Relaxed structures: AuSn with Ag on 3 of 10 Au sites

The cell and atoms relaxed within their starting symmetry. The learned potential PET-MAD chose the sites of any additives.

The crystal (Ag3Au7Sn10), relaxed in r2SCAN:
{"group": "P-1", "cell": {"a": 7.103, "b": 7.548, "c": 9.39, "alpha": 66.56, "beta": 87.06, "gamma": 89.77}, "sites": [["Ag", "1h", 0.5, 0.5, 0.5], ["Ag", "2i", 0.302, 0.9029, 0.695], ["Au", "1b", 0, 0, 0.5], ["Au", "2i", 0.1009, 0.2996, 0.9], ["Au", "2i", 0.2046, 0.6036, 0.3014], ["Au", "2i", 0.406, 0.2013, 0.102], ["Sn", "2i", 0.0553, 0.9846, 0.1994], ["Sn", "2i", 0.1377, 0.6161, 0.5991], ["Sn", "2i", 0.2503, 0.5809, 0.0035], ["Sn", "2i", 0.3364, 0.2237, 0.3925], ["Sn", "2i", 0.4548, 0.1787, 0.8075]]}
